Relaxed structures: amorphous SiO2/HfO2 with an oxide layer of 75% Ba and 25% Mo

Each slab has the added oxide between SiO2 below and HfO2 above. Learned potentials melted, quenched and relaxed it. DFT then relaxed only its middle, for up to 12 steps.

A slab (Ba6Hf24Mo2O108Si24), relaxed in r2SCAN:
164
Lattice="10.5 0 0 0 10.5 0 0 0 30" pbc="T T F"
O 4.413 2.258 5.269
O 3.94 5.146 5.319
O 2.058 3.404 5.458
O 4.41 7.723 5.573
O 2.868 0.084 5.73
O 1.858 6.798 5.728
O 5.436 10.142 5.66
Si 3.628 3.621 5.803
O 9.622 7.086 5.777
O 7.02 7.79 5.935
Si 4.308 0.776 6.018
O 0.536 1.276 5.966
Si 3.434 6.524 6.055
O 0.703 9.109 6.147
Si 5.616 8.594 6.224
O 10.113 3.799 6.298
Si 0.883 2.815 6.387
O 7.891 5.193 6.408
Si 0.564 7.515 6.405
Si 8.194 6.815 6.528
Si 1.424 10.497 6.466
O 8.135 2.381 7.12
Si 8.693 3.921 7.072
O 3.928 3.719 7.392
O 4.317 1.161 7.609
O 3.536 6.479 7.665
O 5.439 8.671 7.841
O 1.507 2.741 7.903
O 0.491 7.145 8.001
O 1.609 0.13 8.088
O 6.822 0.281 8.137
O 8.406 7.182 8.109
Si 4.563 2.6 8.346
Si 7.302 1.797 8.403
O 6.127 2.892 8.444
O 8.848 4.271 8.632
Si 1.221 1.483 8.89
Si 9.74 7.282 9.047
Si 6.03 9.64 8.991
O 10.129 1.504 9.082
Si 3.482 6.429 9.305
O 9.829 8.765 9.732
O 4.068 2.772 9.833
O 4.985 6.24 9.931
O 2.782 7.828 9.871
O 7.779 1.663 9.956
O 2.491 5.284 9.97
O 7.063 8.905 9.986
O 4.874 10.254 9.957
Si 8.797 4.71 10.185
O 9.664 6.119 10.183
O 1.887 1.6 10.376
Si 9.298 1.779 10.423
O 7.31 5.022 10.673
O 9.421 3.328 10.959
Si 3.199 2.331 11.076
Si 5.934 5.774 11.238
Si 9.945 9.367 11.227
O 9.79 0.53 11.403
Si 2.42 8.103 11.441
Si 2.084 5.139 11.568
Si 7.064 8.654 11.583
Si 4.616 10.25 11.563
O 0.889 8.77 11.754
O 6.539 7.189 11.897
O 4.031 1.23 11.964
O 2.74 3.603 11.955
O 3.489 9.185 11.972
O 8.636 8.835 12.085
O 0.64 5.004 12.177
O 2.557 6.654 12.18
O 5.178 4.945 12.316
O 6.062 9.809 12.253
Ba 0.294 2.811 13.486
Ba 0.033 6.986 14.07
O 2.494 8.593 14.543
O 8.925 4.605 14.551
Ba 4.671 4.101 14.741
O 7.019 2.636 14.873
O 1.948 3.614 14.958
O 4.663 6.873 15.342
Ba 7.607 10.435 15.285
O 9.208 8.512 15.437
O 9.398 2.01 15.803
Mo 8.332 3.457 15.775
Mo 3.158 7.631 15.826
O 1.828 6.389 15.973
Hf 1.639 4.399 16.701
Ba 7.634 6.931 16.743
O 7.189 4.247 16.963
O 10.118 4.469 17.003
O 3.582 4.341 17.065
O 6.672 9.174 17.141
O 3.329 8.691 17.254
Ba 10.407 9.775 17.7
O 1.558 3.248 18.55
O 1.896 0.595 18.689
O 8.38 0.555 18.671
O 1.715 5.665 18.741
O 5.218 2.952 18.818
O 8.661 3.123 18.896
O 5.255 5.544 18.866
O 8.477 5.64 18.901
O 5.07 0.031 19.017
O 8.753 8.347 19.023
Hf 7.025 9.649 19.018
Hf 3.546 4.196 19.067
Hf 10.268 4.385 19.11
Hf 6.891 4.136 19.178
Hf 3.168 9.66 19.187
O 1.367 8.517 19.389
O 3.643 7.972 20.235
Hf 1.556 1.721 20.331
Hf 1.783 6.875 20.312
O 6.627 8.02 20.258
Hf 5.152 1.583 20.374
Hf 8.693 1.646 20.368
Hf 8.47 6.946 20.371
O 3.36 2.743 20.497
Hf 5.151 6.721 20.464
O 10.451 3.003 20.593
O 6.881 2.778 20.67
O 10.373 5.922 20.701
O 10.386 0.447 20.825
O 3.402 5.481 20.823
O 3.295 0.26 20.899
O 6.941 0.287 20.864
O 6.914 5.508 20.888
O 1.636 1.49 22.512
O 5.137 1.488 22.51
O 8.638 1.488 22.51
O 1.636 6.741 22.52
O 5.135 6.739 22.514
O 8.641 6.738 22.517
O 1.638 4.215 22.712
O 5.137 4.214 22.711
O 8.64 4.213 22.71
O 1.639 9.463 22.709
O 5.139 9.462 22.707
O 8.642 9.461 22.709
Hf 3.389 0.077 22.995
Hf 6.891 0.076 22.994
Hf 10.39 0.077 22.996
Hf 3.388 5.329 23.003
Hf 6.889 5.327 23.001
Hf 10.389 5.329 23.004
Hf 1.637 2.741 24.098
Hf 5.138 2.739 24.096
Hf 8.639 2.739 24.096
Hf 1.639 7.994 24.102
Hf 5.139 7.992 24.099
Hf 8.641 7.991 24.1
O 3.39 1.446 24.466
O 6.888 1.447 24.464
O 10.386 1.445 24.469
O 3.387 3.887 24.526
O 6.888 3.887 24.524
O 10.389 3.886 24.526
O 3.394 6.698 24.474
O 6.886 6.699 24.469
O 10.387 6.696 24.478
O 3.388 9.14 24.522
O 6.89 9.139 24.521
O 10.391 9.138 24.525

A slab (Ba6Hf24Mo2O108Si24), relaxed in r2SCAN:
164
Lattice="10.5 0 0 0 10.5 0 0 0 30" pbc="T T F"
O 0.461 9.756 5.134
O 0.655 1.933 5.239
O 9.621 7.134 5.329
O 3.019 0.403 5.567
O 9.746 4.379 5.633
Si 1.363 0.512 5.743
Si 9.87 8.713 5.828
O 8.379 9.39 5.817
Si 10.28 2.947 6.224
O 5.738 10.232 6.247
Si 9.252 5.818 6.277
Si 4.124 10.233 6.624
O 7.651 5.815 6.683
O 3.642 8.702 6.685
O 8.962 2.128 6.762
O 4.944 6.432 6.761
Si 7.14 9.61 6.875
O 2.16 6.698 7.224
O 0.056 8.493 7.28
O 1.25 0.537 7.36
Si 3.674 7.267 7.396
O 0.745 3.134 7.54
Si 6.43 6.566 7.475
O 6.796 8.162 7.538
O 10.139 5.967 7.633
Si 0.728 7.141 7.876
O 7.773 0.113 7.988
O 4.055 0.388 8.118
Si 8.644 1.46 8.214
Si 0.999 1.764 8.396
O 10.067 1.197 8.911
O 6.143 5.999 8.997
O 3.961 7.389 8.991
O 7.985 2.441 9.326
O 0.841 7.383 9.497
Si 4.709 0.704 9.561
O 1.918 1.812 9.716
O 4.912 2.327 9.702
O 3.892 4.788 9.899
Si 4.732 6.245 9.894
O 6.075 0.03 10.108
O 3.574 10.435 10.413
O 1 9.88 10.567
Si 4.776 3.622 10.688
Si 2.122 0.503 10.778
Si 8.531 2.583 10.89
Si 0.783 8.295 10.882
Ba 1.052 4.153 11.142
O 6.014 4.596 11.086
O 8.505 4.243 11.154
O 9.987 2.239 11.389
O 4.552 6.893 11.375
O 9.805 8.135 11.559
Si 6.543 0.26 11.666
O 7.453 1.633 11.743
O 2.027 7.818 11.795
O 4.073 3.023 12.008
Si 7.345 5.046 11.995
O 7.667 6.694 12.095
O 7.411 9.43 12.079
O 2.389 1.079 12.244
O 5.183 0.645 12.515
Si 3.338 7.075 12.503
Si 8.412 8.149 12.452
O 2.711 5.556 12.737
Si 3.864 1.598 12.829
O 7.146 4.411 13.41
O 1.598 3.512 13.592
O 3.859 7.575 13.899
O 8.814 8.354 14.009
Si 2.155 4.959 14.177
O 3.541 1.831 14.355
Ba 8.588 2.317 14.394
O 0.971 5.845 14.791
O 0.856 0.819 14.883
Mo 1.71 2.269 15.138
Ba 6.006 5.822 15.136
O 6.492 0.479 15.2
O 3.299 4.677 15.287
Si 8.78 8.442 15.694
O 0.384 3.344 15.791
O 8.327 4.566 15.88
O 7.112 8.187 15.912
O 9.642 7.221 16.26
Ba 2.655 7.496 16.35
Mo 6.226 9.794 16.415
Hf 10.168 5.282 16.477
O 9.037 9.839 16.451
O 4.529 9.441 16.558
O 2.635 2.234 16.658
O 8.48 2.04 16.812
O 5.731 3.538 16.75
Hf 3.887 3.915 17.232
Hf 7.571 3.593 17.584
O 1.418 5.491 17.641
O 4.466 5.807 17.559
O 6.774 10.369 17.991
O 9.08 4.891 18.225
Hf 8.806 0.693 18.29
Ba 2.341 0.647 18.767
O 3.574 2.928 18.93
O 10.29 1.782 19.095
O 7.466 2.148 19.126
O 6.857 7.21 19.11
O 3.16 7.48 19.148
O 10.302 6.99 19.435
Hf 5.067 6.343 19.476
O 6.491 4.69 19.554
Hf 1.665 6.025 19.611
O 9.147 9.725 19.681
Hf 8.409 6.079 19.783
O 4.193 10.068 20.174
O 1.187 4.276 20.376
O 3.584 5.188 20.353
O 1.439 9.581 20.492
Ba 6.66 9.548 20.683
Hf 10.294 2.87 20.807
Hf 10.3 8.512 20.818
Hf 6.997 3.132 20.852
Hf 3.226 3.312 20.877
O 8.728 4.367 20.865
Hf 3.204 8.623 20.904
O 4.941 7.399 21.247
O 1.641 2.009 21.336
O 5.085 2.447 21.308
O 8.537 1.871 21.434
O 1.528 7.166 21.371
O 8.611 7.33 21.376
O 3.307 3.261 23.013
O 6.808 3.262 23.013
O 10.31 3.26 23.015
O 3.31 8.511 23.011
O 6.812 8.513 23.01
O 10.312 8.512 23.009
O 3.309 0.734 23.206
O 6.811 0.736 23.207
O 10.309 0.733 23.209
O 3.31 5.984 23.208
O 6.807 5.984 23.208
O 10.306 5.984 23.21
Hf 1.559 1.848 23.497
Hf 5.06 1.849 23.495
Hf 8.561 1.849 23.498
Hf 1.558 7.098 23.493
Hf 5.059 7.1 23.494
Hf 8.557 7.098 23.495
Hf 3.308 4.512 24.598
Hf 6.806 4.512 24.598
Hf 10.308 4.512 24.599
Hf 3.309 9.762 24.595
Hf 6.81 9.763 24.595
Hf 10.309 9.76 24.596
O 1.56 0.407 25.023
O 5.058 0.408 25.02
O 8.558 0.409 25.024
O 1.559 3.216 24.97
O 5.058 3.216 24.968
O 8.56 3.217 24.97
O 1.558 5.658 25.021
O 5.058 5.658 25.022
O 8.555 5.658 25.024
O 1.558 8.466 24.964
O 5.061 8.468 24.965
O 8.559 8.467 24.966

A slab (Ba6Hf24Mo2O108Si24), relaxed in r2SCAN:
164
Lattice="10.5 0 0 0 10.5 0 0 0 30" pbc="T T F"
O 3.448 8.718 5.175
O 0.634 7.739 5.329
O 6.03 9.548 5.304
O 8.596 8.468 5.663
O 4.009 0.845 5.771
O 7.993 0.663 5.936
Si 2.166 7.961 5.9
Si 4.506 9.771 5.886
O 9.42 3.087 6.054
O 9.349 5.873 6.146
O 2.666 6.396 6.127
Si 7.485 9.611 6.077
O 3.148 3.468 6.238
Si 9.773 7.464 6.219
O 10.472 0.589 6.321
Si 9.185 1.55 6.614
Si 3.411 1.947 6.833
Si 2.521 4.906 6.835
Si 9.834 4.478 6.86
O 0.948 4.583 7.009
O 1.863 9.152 7.015
Si 1.078 0.036 7.376
O 2.069 1.305 7.492
O 4.611 9.432 7.484
O 7.209 9.273 7.64
O 10.144 7.732 7.796
O 4.399 2.02 8.131
O 8.902 1.745 8.214
O 3.348 5.159 8.192
O 9.188 4.302 8.348
Si 5.838 8.989 8.438
O 0.243 10.16 8.716
O 5.655 7.423 8.827
Si 4.254 6.439 9.018
Si 10.189 8.617 9.146
Si 9.338 2.954 9.255
O 3.075 7.513 9.267
Si 4.394 2.606 9.671
O 0.432 3.037 9.684
O 5.659 3.616 9.764
O 5.857 9.854 9.766
O 8.8 8.106 9.883
O 1.538 5.573 10.032
O 2.951 3.229 10.211
O 0.796 8.168 10.235
Si 1.524 3.994 10.437
O 7.263 5.732 10.416
O 4.62 5.774 10.43
Si 1.975 7.092 10.395
O 8.431 2.871 10.571
O 4.677 1.433 10.771
Si 5.927 4.866 10.789
Si 8.335 6.874 10.891
Si 5.114 10.416 11.065
O 9.645 6.046 11.386
O 3.701 9.654 11.415
O 2.575 7.301 11.893
O 1.043 4.12 12.002
O 7.628 7.669 12.111
Si 8.622 2.516 12.187
O 5.799 4.414 12.313
O 6.145 10.092 12.285
O 9.687 1.366 12.37
Si 3.588 8.425 12.539
Si 10.249 5.036 12.555
Ba 1.431 0.717 12.734
O 5.082 7.825 12.71
O 7.169 2.261 12.874
O 9.102 3.941 12.879
Si 6.536 8.588 12.901
Si 6.092 3.337 13.549
O 0.037 5.909 13.842
O 2.932 9.084 13.837
O 4.808 2.517 14.089
O 7.106 8.765 14.359
O 6.797 4.171 14.734
O 0.333 10.435 14.891
Ba 8.115 6.33 15.03
O 5.526 6.813 15.211
Ba 1.175 7.659 15.178
Ba 5.595 0.116 15.343
O 8.277 0.499 16.003
O 3.04 6.258 16.126
Ba 3.602 3.436 16.323
Mo 9.931 0.14 16.395
Mo 4.642 6.793 16.655
Ba 7.809 3.105 16.798
O 0.092 1.658 17.056
O 9.693 5.514 17.146
O 4.9 8.561 17.141
O 10.275 8.942 17.07
O 5.398 1.889 17.178
O 5.403 5.242 17.27
O 9.326 0.136 18.816
Hf 10.48 5.131 18.847
O 3.945 6.865 18.848
O 9.3 3.36 18.943
O 1.341 3.507 18.859
O 4.047 3.559 18.946
O 1.356 0.041 19.017
O 4.066 0.008 18.963
O 1.011 7.05 18.951
O 6.502 7.022 19.023
O 6.561 10.445 18.98
O 6.603 3.54 19.086
Hf 5.259 1.725 19.17
Hf 0.14 8.915 19.189
Hf 0.056 1.776 19.308
Hf 5.198 8.794 19.251
Hf 5.242 5.209 19.392
O 9.001 5.482 20.22
O 9.001 8.596 20.293
Hf 7.901 0.02 20.435
Hf 2.538 6.941 20.448
Hf 2.735 0.03 20.515
Hf 2.64 3.54 20.484
Hf 7.967 3.49 20.52
Hf 7.749 7.017 20.561
O 3.789 1.791 20.707
O 3.749 8.68 20.672
O 9.089 1.716 20.775
O 3.789 5.278 20.815
O 6.577 1.733 20.907
O 1.283 1.806 20.948
O 1.264 5.242 20.898
O 1.245 8.771 20.934
O 6.556 5.25 21.009
O 6.509 8.792 20.971
O 2.425 0.011 22.62
O 7.676 0.006 22.622
O 2.423 3.52 22.621
O 7.673 3.51 22.622
O 2.426 7.008 22.616
O 7.675 7.012 22.619
O 5.15 0.008 22.812
O 10.401 0.015 22.815
O 5.148 3.509 22.815
O 10.396 3.514 22.813
O 5.15 7.009 22.812
O 10.399 7.012 22.809
Hf 1.014 1.765 23.105
Hf 6.264 1.759 23.106
Hf 1.017 5.263 23.103
Hf 6.265 5.261 23.105
Hf 1.017 8.761 23.1
Hf 6.268 8.759 23.105
Hf 3.681 0.008 24.203
Hf 8.931 0.009 24.204
Hf 3.68 3.511 24.204
Hf 8.93 3.511 24.205
Hf 3.681 7.009 24.201
Hf 8.933 7.01 24.203
O 2.387 1.766 24.575
O 4.827 1.758 24.628
O 7.637 1.76 24.575
O 10.078 1.762 24.631
O 2.388 5.267 24.578
O 4.83 5.259 24.629
O 7.639 5.263 24.575
O 10.081 5.261 24.628
O 2.389 8.76 24.572
O 4.83 8.759 24.629
O 7.64 8.761 24.579
O 10.081 8.76 24.625

A slab (Ba6Hf24Mo2O108Si24), relaxed in r2SCAN:
164
Lattice="10.5 0 0 0 10.5 0 0 0 30" pbc="T T F"
O 6.463 9.793 5.334
O 0.962 0.732 5.388
O 8.982 10.395 5.395
O 3.79 0.089 5.616
O 9.45 2.54 5.636
O 8.366 7.775 5.572
O 7.145 3.904 5.715
O 9.337 5.275 5.945
Si 7.912 9.303 5.913
Si 9.97 1.032 5.995
O 4.889 5.607 6.018
O 4.597 8.189 6.063
Si 5.062 9.721 6.172
Si 2.286 0.317 6.252
O 4.737 3.018 6.258
Si 8.681 3.822 6.283
Si 5.747 4.28 6.45
Si 9.066 6.73 6.627
Si 4.341 6.861 6.923
O 0.046 7.358 6.957
O 1.889 9.407 6.964
O 2.49 1.681 7.125
O 2.732 6.909 7.269
Si 3.699 2.698 7.448
Si 1.471 7.931 7.521
O 7.829 9.237 7.547
O 9.979 0.842 7.611
O 5.452 10.163 7.712
O 8.748 3.639 7.903
O 8.011 6.479 7.887
O 3.157 4.156 7.988
O 6.177 4.528 8.001
O 5.326 6.929 8.233
O 0.675 4.201 8.627
Si 6.609 5.971 8.607
Si 6.807 9.943 8.602
O 4.516 2.015 8.667
O 1.472 7.943 9.102
O 7.864 0.544 9.236
Si 9.502 0.779 9.156
Si 9.698 3.76 9.229
Si 2.155 4.353 9.262
O 9.828 2.22 9.838
O 6.361 8.97 9.791
O 2.663 0.32 9.86
O 10.489 10.197 9.892
Si 3.528 1.719 10.032
O 2.321 5.75 10.143
O 2.504 3.029 10.186
O 6.555 6.353 10.194
Si 2.492 7.403 10.255
O 9.257 4.69 10.419
O 4.077 7.679 10.431
Si 5.716 7.768 10.709
Si 1.395 10.141 10.764
O 1.835 8.544 11.287
O 4.36 1.64 11.435
Ba 8.825 6.929 11.581
O 1.404 0.435 12.117
O 6.1 8.043 12.199
O 9.294 9.458 12.399
Ba 0.381 2.757 12.57
O 5.648 3.564 12.66
Si 4.434 2.477 12.892
Si 7.121 3.982 13.107
Ba 3.595 9.628 13.1
O 7.38 5.497 13.265
O 3.061 3.081 13.367
O 8.145 2.875 13.482
O 0.467 5.248 13.827
O 5.042 1.384 14.011
Mo 9.88 9.606 14.024
O 9.303 7.354 14.092
O 10.286 0.796 14.248
O 4.132 7.59 14.237
O 0.904 8.531 14.399
Mo 0.278 6.645 14.868
Ba 6.663 7.55 14.911
O 8.499 9.58 15.154
O 3.045 0.794 15.514
Si 4.688 1.113 15.624
O 2.1 6.484 15.558
Si 3.475 7.355 15.665
Ba 8.285 1.593 15.817
Ba 2.369 3.801 15.904
O 5.456 10.314 16.189
O 3.038 8.824 16.259
O 10.118 6.185 16.422
O 4.883 2.481 16.461
O 0.006 2.748 16.496
O 4.571 6.516 16.518
Si 2.497 10.272 16.694
O 0.947 10.394 17.025
O 3.366 0.339 18.005
O 6.391 8.008 18.076
O 6.362 4.574 18.183
O 9.203 0.982 18.326
O 3.809 4.47 18.275
O 1.122 4.617 18.251
O 9.064 4.571 18.335
O 1.095 7.939 18.343
O 9.098 8.039 18.283
O 6.247 1.095 18.367
Hf 10.31 2.947 18.386
Hf 5.279 9.693 18.426
Hf 5.275 2.939 18.513
Hf 5.097 6.299 18.52
Hf 10.407 6.269 18.612
O 3.937 8.046 18.576
Hf 10.346 9.625 18.578
O 1.47 2.487 19.517
Hf 7.779 1.061 19.83
Hf 2.499 4.477 19.784
Hf 7.741 4.574 19.832
Hf 7.737 8.013 19.78
Hf 2.67 0.909 19.905
Hf 2.466 7.963 19.863
O 6.672 9.745 19.943
O 1.376 9.866 19.925
O 6.664 2.848 20.044
O 6.603 6.315 20.003
O 1.371 6.209 20.123
O 3.952 2.651 20.166
O 3.879 6.149 20.245
O 9.168 2.768 20.269
O 9.162 6.294 20.268
O 9.17 9.749 20.293
O 4.033 9.875 20.295
O 2.777 1.004 21.944
O 8.03 1.01 21.93
O 8.031 4.505 21.93
O 2.78 7.992 21.944
O 8.033 8.003 21.928
O 2.778 4.493 21.951
O 0.055 1.006 22.14
O 5.301 1.006 22.128
O 0.056 4.504 22.143
O 5.303 4.504 22.134
O 0.059 8.006 22.135
O 5.304 8.002 22.124
Hf 4.183 2.754 22.43
Hf 9.44 2.756 22.422
Hf 4.186 6.252 22.429
Hf 9.441 6.256 22.418
Hf 4.188 9.752 22.421
Hf 9.443 9.755 22.419
Hf 1.523 1.002 23.531
Hf 6.771 1.006 23.513
Hf 1.521 4.501 23.535
Hf 6.775 4.506 23.515
Hf 1.523 8.001 23.529
Hf 6.774 8.005 23.51
O 2.814 2.746 23.908
O 5.623 2.755 23.949
O 8.062 2.759 23.887
O 2.813 6.25 23.903
O 5.623 6.259 23.949
O 8.063 6.259 23.882
O 2.814 9.747 23.892
O 5.623 9.755 23.943
O 8.062 9.756 23.88
O 0.371 2.753 23.959
O 0.37 6.256 23.955
O 0.372 9.753 23.956

A slab (Ba6Hf24Mo2O108Si24), relaxed in r2SCAN:
164
Lattice="10.5 0 0 0 10.5 0 0 0 30" pbc="T T F"
O 3.967 4.629 5.164
O 3.258 1.998 5.399
O 1.226 3.705 5.455
O 4.621 7.228 5.497
Si 2.859 3.557 5.759
O 6.643 5.344 5.827
Si 5.016 5.669 5.911
O 9.648 1.973 6.228
O 9.304 4.615 6.207
O 6.356 9.007 6.161
O 3.869 9.921 6.216
O 8.404 7.239 6.265
Si 10.417 3.417 6.438
Si 4.815 8.59 6.431
O 8.76 9.915 6.388
Si 3.644 0.997 6.646
Si 8.084 5.656 6.592
Si 7.81 8.662 6.793
Si 8.967 0.831 7.176
O 5.014 1.647 7.235
O 2.965 3.715 7.37
O 4.716 5.544 7.489
O 7.546 1.38 7.734
O 2.458 1.23 7.788
O 0.539 3.223 7.956
O 4.599 8.04 7.96
O 2.336 6.853 8.144
O 8.011 5.58 8.22
Si 2.073 2.758 8.323
Si 6.07 1.26 8.382
Si 3.93 6.607 8.386
O 7.625 8.585 8.427
O 9.85 0.458 8.471
O 5.637 10.237 8.75
O 10.43 6.488 8.944
O 0.984 8.976 9.036
Si 1.218 7.389 9.199
Si 9.09 5.721 9.432
Si 10.251 9.937 9.648
O 6.071 2.24 9.682
O 2.658 3.132 9.78
O 3.943 5.754 9.832
O 9.645 4.286 9.911
Si 7.253 9.182 9.963
Ba 3.7 9.829 10.217
O 8.983 9.215 10.313
Si 3.271 4.426 10.6
O 0.636 0.272 10.729
O 1.824 7.414 10.72
O 6.216 8.21 10.702
O 8.545 2.199 10.829
O 8.556 6.419 10.808
O 7.021 0.12 10.858
Si 7.016 1.713 10.923
Si 9.496 3.413 11.255
O 1.999 4.97 11.427
O 4.394 3.887 11.612
O 0.355 2.709 11.754
Si 1.719 6.445 12.049
Si 0.618 1.151 12.086
O 6.49 2.435 12.25
Si 9.119 6.062 12.305
O 8.982 4.44 12.42
O 0.165 6.49 12.564
O 2.108 1.031 12.66
O 3.945 9.531 12.733
Ba 5.417 6.871 12.763
Si 5.147 3.125 12.858
O 9.964 0.6 13.094
O 2.707 6.855 13.206
O 4.41 1.756 13.399
O 8.228 6.831 13.404
Mo 3.367 0.217 13.886
O 5.441 4.127 14.038
O 1.939 9.872 14.635
Mo 9.166 0.727 14.793
O 9.336 8.983 14.791
Si 8.405 7.674 14.851
O 7.475 0.476 15.036
O 9.229 2.443 15.021
O 6.813 8.138 15.003
O 4.75 9.933 15.073
Ba 1.479 7.367 15.457
O 3.094 1.434 15.617
Ba 5.529 2.193 15.948
Si 5.555 8.767 15.851
O 8.982 6.704 16.003
O 4.624 7.429 16.073
O 10.19 0.398 16.3
Hf 1.709 0.423 16.55
O 2.328 9.213 17.181
O 6.047 9.434 17.243
O 5.823 4.54 17.425
O 2.806 5.247 17.354
Ba 8.834 4.44 17.474
Hf 4.58 6.102 17.586
Ba 8.836 9.158 17.921
O 1.416 0.742 18.49
O 7.195 2.359 18.707
O 6.584 7.182 18.676
O 0.56 3.26 18.772
O 3.858 2.653 18.867
O 3.791 7.704 18.868
O 0.507 8.205 18.946
Hf 2.318 4.083 19.002
Hf 5.576 8.968 19.165
Hf 2.14 9.394 19.237
Hf 5.74 3.624 19.29
O 9.23 5.945 19.515
O 4.072 10.275 19.486
O 4.294 5.159 19.554
O 9.389 0.522 19.681
O 6.942 10.072 19.941
Hf 0.385 1.703 20.229
O 1.824 5.631 20.209
O 6.86 4.806 20.346
Hf 7.704 1.378 20.406
Hf 7.465 6.628 20.431
Hf 0.187 6.937 20.417
Hf 3.635 1.429 20.547
Hf 3.613 6.698 20.616
O 1.909 0.299 20.797
O 5.567 2.324 20.927
O 2.19 2.885 20.892
O 9.18 2.675 21.016
O 5.511 7.749 20.961
O 9.015 7.947 21.036
O 2.132 8.069 20.983
O 0.34 1.508 22.63
O 3.845 1.508 22.635
O 7.342 1.51 22.633
O 0.343 6.758 22.63
O 3.845 6.758 22.633
O 7.338 6.759 22.635
O 0.344 4.033 22.825
O 3.846 4.035 22.826
O 7.339 4.036 22.827
O 0.343 9.285 22.825
O 3.845 9.285 22.826
O 7.341 9.287 22.825
Hf 2.095 2.919 23.113
Hf 5.592 2.918 23.117
Hf 9.092 2.92 23.115
Hf 2.093 8.171 23.112
Hf 5.593 8.168 23.116
Hf 9.092 8.171 23.114
Hf 0.344 0.258 24.215
Hf 3.845 0.254 24.217
Hf 7.344 0.256 24.217
Hf 0.344 5.505 24.214
Hf 3.845 5.505 24.217
Hf 7.342 5.504 24.219
O 5.597 1.549 24.593
O 9.095 1.55 24.59
O 2.089 1.551 24.587
O 2.096 4.357 24.64
O 5.591 4.355 24.648
O 9.092 4.355 24.641
O 2.09 6.799 24.584
O 5.593 6.798 24.591
O 9.095 6.796 24.584
O 2.096 9.609 24.638
O 5.594 9.606 24.644
O 9.092 9.607 24.64

A slab (Ba6Hf24Mo2O108Si24), relaxed in r2SCAN:
164
Lattice="10.5 0 0 0 10.5 0 0 0 30" pbc="T T F"
O 2.502 4.258 5.09
O 5.231 5.897 5.313
O 10.445 3.09 5.509
Si 3.899 4.96 5.74
O 7.493 2.953 5.934
O 7.966 6.501 5.969
Si 1.437 3.488 6.104
O 4.702 3.563 6.068
Si 9.06 3.06 6.449
Si 6.396 6.218 6.457
O 0.376 6.528 6.482
O 3.147 6.063 6.713
O 2.119 2.193 6.768
Si 6.14 3.351 6.817
Si 9.309 6.097 6.852
O 9.16 4.525 7.094
O 5.918 7.503 7.312
O 6.425 4.864 7.394
Si 1.668 5.991 7.403
O 9.197 1.808 7.483
O 1.319 4.409 7.463
O 5.834 2.175 7.886
O 3.481 0.656 8.132
O 5.696 10.062 8.051
Si 2.323 1.757 8.32
O 9.209 6.753 8.3
Si 6.169 8.598 8.472
Si 5.029 0.92 8.551
O 7.749 8.847 8.663
O 0.892 1.212 8.842
O 1.892 6.64 8.883
Si 9.854 1.72 8.965
O 2.957 2.8 9.382
O 9.899 3.253 9.515
Si 8.72 7.756 9.474
O 5.513 8.205 9.879
O 9.136 0.719 10.021
O 4.985 1.242 10.142
O 9.786 8.696 10.266
Si 2.155 6.232 10.434
O 3.785 6.238 10.478
O 1.46 4.79 10.562
O 8.044 6.762 10.586
Si 3.847 2.349 10.675
Si 0.13 3.912 10.796
Si 4.71 7.426 11.027
Si 9.785 10.119 11.085
O 4.616 3.642 11.173
O 0.771 0.081 11.502
O 7.052 4.414 11.647
O 9.605 4.867 11.577
O 2.949 1.525 11.724
Si 8.153 5.599 11.748
O 1.698 7.171 11.691
O 0.574 2.707 11.75
O 3.833 8.599 11.775
O 5.76 6.876 12.132
Ba 6.043 10.339 12.189
Si 1.399 1.385 12.274
Si 5.781 3.628 12.342
O 8.857 10.026 12.419
Si 2.682 7.926 12.824
O 5.92 2.168 12.906
O 8.256 6.207 13.236
O 5.18 4.612 13.5
Si 5.13 6.21 13.521
O 3.618 6.737 13.496
O 1.308 1.455 13.828
O 8.72 1.807 13.811
O 2.105 8.871 13.92
Si 8.606 0.246 13.96
Ba 10.274 3.622 14.347
O 7.173 10.157 14.401
O 6.136 6.651 14.713
Si 7.75 6.077 14.816
O 9.698 10.262 15.152
O 7.833 4.561 15.291
Ba 2.831 0.453 15.534
O 2.654 3.283 15.686
O 8.538 7.124 15.721
O 2.682 6.112 15.753
O 9.674 2.239 16.43
Ba 6.515 2.636 16.359
Ba 6.4 8.62 16.477
Ba 0.389 7.515 16.566
Mo 2.78 4.683 16.722
Mo 9.762 0.582 16.851
O 4.753 0.003 17.123
O 8.095 0.021 17.243
O 4.562 4.706 17.212
O 0.906 10.313 17.164
O 1.009 4.939 17.28
O 9.847 1.085 18.843
O 2.789 1.091 18.926
O 2.781 3.82 18.907
O 2.862 6.285 18.907
O 6.392 6.36 18.935
O 9.799 6.374 18.926
O 6.415 1.141 18.988
O 6.482 3.838 18.971
O 2.796 9.064 18.984
O 6.401 9.105 19.035
O 9.84 9.092 19.007
O 9.762 3.869 19.114
Hf 4.579 10.458 19.103
Hf 4.669 5.158 19.272
Hf 1.171 10.359 19.35
Hf 1.03 5.119 19.352
Hf 8.106 5.181 19.433
Hf 8.04 10.403 19.411
Hf 2.845 2.479 20.465
Hf 6.345 2.499 20.517
Hf 2.879 7.724 20.492
Hf 9.846 7.749 20.526
Hf 6.314 7.753 20.538
Hf 9.853 2.493 20.553
O 1.068 1.355 20.74
O 4.584 1.401 20.659
O 1.09 6.631 20.728
O 4.609 6.603 20.736
O 8.145 1.374 20.799
O 8.097 6.615 20.831
O 4.606 3.899 20.902
O 4.594 9.125 20.919
O 1.107 3.866 20.977
O 8.068 3.908 21.024
O 1.095 9.132 20.983
O 8.098 9.128 20.999
O 2.842 2.736 22.649
O 6.344 2.739 22.648
O 9.845 2.736 22.649
O 2.843 7.987 22.652
O 6.347 7.987 22.651
O 9.845 7.987 22.651
O 2.848 0.012 22.845
O 6.348 0.013 22.842
O 9.848 0.012 22.845
O 2.849 5.263 22.845
O 6.349 5.265 22.843
O 9.85 5.263 22.846
Hf 1.098 4.148 23.135
Hf 4.599 4.149 23.133
Hf 8.099 4.15 23.133
Hf 1.097 9.399 23.136
Hf 4.598 9.4 23.134
Hf 8.098 9.399 23.135
Hf 2.849 1.485 24.233
Hf 6.349 1.486 24.231
Hf 9.848 1.485 24.233
Hf 2.85 6.733 24.235
Hf 6.35 6.734 24.234
Hf 9.85 6.734 24.235
O 1.095 2.778 24.608
O 4.596 2.779 24.604
O 8.096 2.779 24.604
O 1.095 8.028 24.61
O 4.596 8.029 24.607
O 8.098 8.029 24.608
O 1.099 0.337 24.659
O 4.6 0.338 24.658
O 8.098 0.338 24.659
O 1.101 5.586 24.66
O 4.601 5.588 24.659
O 8.1 5.588 24.659
